Relaxed point defects in ScIn3 (Pm-3m)

Each is one defect in a periodic cell, named by the atoms that it adds and removes. Nearby atoms may have rearranged, and its site needn't be the most stable one. Unless it was free, the lattice is the bulk crystal's, which may come from another functional.

Cr in place of one In atom (CrIn35Sc12, net moment 3.9 μB), relaxed in r2SCAN:
48
Lattice="4.491 8.9819 4.491 -4.491 -13.4729 -17.9639 -17.9639 -13.4729 -4.491" pbc="T T T"
Sc -13.467 -17.961 -17.962
In -15.821 -17.897 -15.718
In -13.486 -15.715 -15.715
In -11.222 -13.47 -15.716
In -6.624 -13.401 -15.719
In -8.958 -11.225 -15.718
Cr -4.489 -11.23 -15.72
In -2.348 -9.048 -15.714
In -15.819 -15.72 -13.536
Sc -13.474 -13.476 -13.473
Sc -8.972 -13.456 -13.475
In -11.21 -11.224 -13.465
In -6.621 -11.223 -13.536
In -2.24 -6.733 -13.471
Sc -17.961 -18.027 -13.414
Sc -4.487 -8.911 -13.418
In -8.975 -11.191 -11.26
In -17.963 -15.716 -11.211
In -15.711 -13.492 -11.232
In -13.462 -11.246 -11.225
In -6.732 -8.974 -11.231
In -4.465 -6.695 -11.215
In -11.222 -11.224 -8.98
Sc -8.98 -8.974 -8.987
In -6.742 -6.731 -8.991
In -2.245 -6.733 -8.995
In -13.469 -11.258 -6.7
In -11.218 -8.959 -6.739
In -8.977 -6.733 -6.735
In -4.481 -6.733 -6.749
In -6.735 -4.508 -6.73
In -2.24 -4.488 -6.734
Sc -13.473 -8.993 -4.485
In -11.211 -6.735 -4.478
Sc -8.974 -4.492 -4.482
Sc -4.483 -4.422 -4.546
In -2.236 -2.243 -4.474
Sc 0.005 0.003 -4.489
In -15.823 -11.226 -4.423
In -13.488 -6.772 -2.254
In -6.623 -4.552 -2.242
In -11.221 -4.492 -2.238
In -4.491 -2.221 -2.244
In -2.242 0.025 -2.237
Sc -13.466 -4.556 -0.051
In -6.743 -2.242 -0.004
Sc -4.48 0.009 0.004
In -2.136 2.253 0.066
